Relaxed structures: P63/m AcBr3(10-10) on P63/mmc MoTe2(0001)

2 cells of AcBr3(10-10) on 7 of MoTe2(0001), with [1-213] along [5-4-10]; the film is strained by +0.5% and −0.3% in the plane and +0.1% along its normal. The learned potential PET-MAD placed the film on the substrate, for up to three pairs of terminations. DFT then relaxed up to 6 Å on each side of the interface, with the rest of the substrate held and the rest of the film rigid, and the same atoms of each slab alone.

The interface (12 Ac, 36 Br, 28 Mo and 56 Te atoms), relaxed in r2SCAN+rVV10:
132
Lattice="-1.7729 9.2123 0 -7.0916 -6.1415 0 0 0 60.48" pbc="T T F"
Te -7.097 -2.047 6.624
Te -3.551 -2.047 6.624
Te -5.324 1.024 6.624
Te -1.778 1.024 6.624
Te -7.097 4.094 6.624
Te -3.551 4.094 6.624
Te -1.778 7.165 6.624
Mo -7.099 -4.094 8.413
Mo -5.326 -1.023 8.413
Mo -1.78 -1.023 8.413
Mo -7.099 2.048 8.413
Mo -3.553 2.048 8.413
Mo -5.326 5.119 8.413
Mo -1.78 5.119 8.413
Te -7.098 -2.047 10.207
Te -3.552 -2.047 10.207
Te -5.325 1.023 10.207
Te -1.779 1.023 10.207
Te -7.098 4.094 10.207
Te -3.552 4.094 10.207
Te -1.779 7.165 10.207
Te -7.092 -4.094 13.685
Te -5.319 -1.024 13.685
Te -1.773 -1.024 13.685
Te -7.092 2.047 13.685
Te -3.546 2.047 13.685
Te -5.319 5.118 13.685
Te -1.773 5.118 13.685
Mo -7.092 -2.047 15.48
Mo -3.546 -2.047 15.48
Mo -5.319 1.024 15.48
Mo -1.773 1.024 15.48
Mo -7.092 4.094 15.48
Mo -3.546 4.094 15.48
Mo -1.773 7.165 15.48
Te -7.092 -4.094 17.276
Te -5.319 -1.024 17.276
Te -1.773 -1.024 17.276
Te -7.092 2.047 17.276
Te -3.546 2.047 17.276
Te -5.319 5.118 17.276
Te -1.773 5.118 17.276
Te -7.092 -2.047 20.805
Te -3.546 -2.047 20.805
Te -5.319 1.024 20.805
Te -1.773 1.024 20.805
Te -7.092 4.094 20.805
Te -3.546 4.094 20.805
Te -1.773 7.165 20.805
Mo -7.092 -4.094 22.6
Mo -5.319 -1.024 22.6
Mo -1.773 -1.024 22.6
Mo -7.092 2.047 22.6
Mo -3.546 2.047 22.6
Mo -5.319 5.118 22.6
Mo -1.773 5.118 22.6
Te -7.092 -2.047 24.395
Te -3.546 -2.047 24.395
Te -5.319 1.024 24.395
Te -1.773 1.024 24.395
Te -7.092 4.094 24.395
Te -3.546 4.094 24.395
Te -1.773 7.165 24.395
Te -7.098 -4.092 27.814
Te -5.321 -1.041 27.821
Te -1.767 -1.035 27.821
Te -7.097 2.046 27.819
Te -3.542 2.032 27.825
Te -5.308 5.116 27.817
Te -1.773 5.109 27.834
Mo -7.09 -2.061 29.623
Mo -3.54 -2.052 29.615
Mo -5.326 1.003 29.604
Mo -1.759 1.002 29.613
Mo -7.094 4.11 29.596
Mo -3.552 4.08 29.621
Mo -1.776 7.161 29.621
Te -7.089 -4.104 31.416
Te -5.312 -1.035 31.41
Te -1.77 -1.037 31.425
Te -3.547 2.006 31.378
Te -7.084 2.078 31.375
Te -5.325 5.116 31.405
Te -1.778 5.108 31.404
Br -7.078 0.428 34.545
Br -3.568 3.604 34.518
Br -3.957 -3.147 35.784
Br -0.381 -0.092 35.761
Ac -6.045 2.847 36.217
Ac -2.498 5.928 36.215
Br -7.53 -2.627 36.444
Br -3.959 0.468 36.432
Br -7.283 0.704 38.224
Br -3.744 3.773 38.218
Ac -5.189 -1.722 38.399
Ac -1.639 1.347 38.406
Br -7.328 4.329 38.682
Br -3.784 7.405 38.68
Br -7.787 -2.299 40.147
Br -4.241 0.772 40.147
Br -4.322 -2.737 41.345
Br -0.776 0.334 41.345
Br -6.581 -0.122 42.824
Br -3.035 2.949 42.824
Ac -6.941 -3.288 43.083
Ac -3.395 -0.217 43.083
Br -6.621 3.502 43.421
Br -3.075 6.573 43.421
Br -4.601 -2.399 45.074
Br -1.055 0.672 45.074
Ac -7.826 1.32 45.413
Ac -4.281 4.391 45.413
Br -4.643 1.223 45.671
Br -1.097 4.294 45.671
Br -6.9 3.843 47.151
Br -3.355 6.913 47.151
Br -6.982 0.334 48.349
Br -3.436 3.405 48.349
Br -3.926 -3.191 49.738
Br -0.38 -0.121 49.738
Ac -6.064 2.852 50.07
Ac -2.518 5.923 50.07
Br -7.497 -2.645 50.25
Br -3.951 0.426 50.25
Br -7.298 0.697 52.057
Br -3.753 3.768 52.057
Ac -5.212 -1.705 52.248
Ac -1.666 1.366 52.248
Br -7.313 4.298 52.667
Br -3.767 7.369 52.667
Br -7.654 -2.469 54.088
Br -4.108 0.602 54.088

The strained slab of P63/m AcBr3(10-10) alone (12 Ac and 36 Br atoms), relaxed in r2SCAN+rVV10:
48
Lattice="-1.7729 9.2123 0 -7.0916 -6.1415 0 0 0 33.6" pbc="T T F"
Br -7.194 0.58 6.877
Br -3.648 3.651 6.877
Br -3.967 -3.146 8.363
Br -0.421 -0.075 8.362
Ac -6.058 2.85 8.691
Ac -2.512 5.92 8.691
Br -7.543 -2.597 8.974
Br -3.997 0.474 8.974
Br -7.296 0.699 10.694
Br -3.75 3.77 10.694
Ac -5.199 -1.721 10.96
Ac -1.653 1.35 10.96
Br -7.337 4.328 11.219
Br -3.791 7.399 11.219
Br -7.81 -2.283 12.7
Br -4.264 0.788 12.7
Br -4.345 -2.721 13.899
Br -0.799 0.35 13.899
Br -6.604 -0.106 15.377
Br -3.058 2.965 15.377
Ac -6.964 -3.272 15.636
Ac -3.418 -0.201 15.636
Br -6.644 3.518 15.975
Br -3.098 6.589 15.975
Br -4.624 -2.383 17.627
Br -1.078 0.688 17.627
Ac -7.849 1.336 17.966
Ac -4.303 4.407 17.966
Br -4.666 1.239 18.224
Br -1.12 4.31 18.224
Br -6.923 3.859 19.704
Br -3.377 6.929 19.704
Br -7.005 0.35 20.902
Br -3.459 3.421 20.902
Br -3.949 -3.175 22.292
Br -0.403 -0.105 22.292
Ac -6.087 2.868 22.623
Ac -2.541 5.939 22.623
Br -7.52 -2.629 22.803
Br -3.974 0.442 22.803
Br -7.321 0.713 24.61
Br -3.776 3.784 24.61
Ac -5.235 -1.689 24.801
Ac -1.689 1.382 24.801
Br -7.336 4.314 25.22
Br -3.79 7.385 25.22
Br -7.676 -2.453 26.641
Br -4.131 0.618 26.641
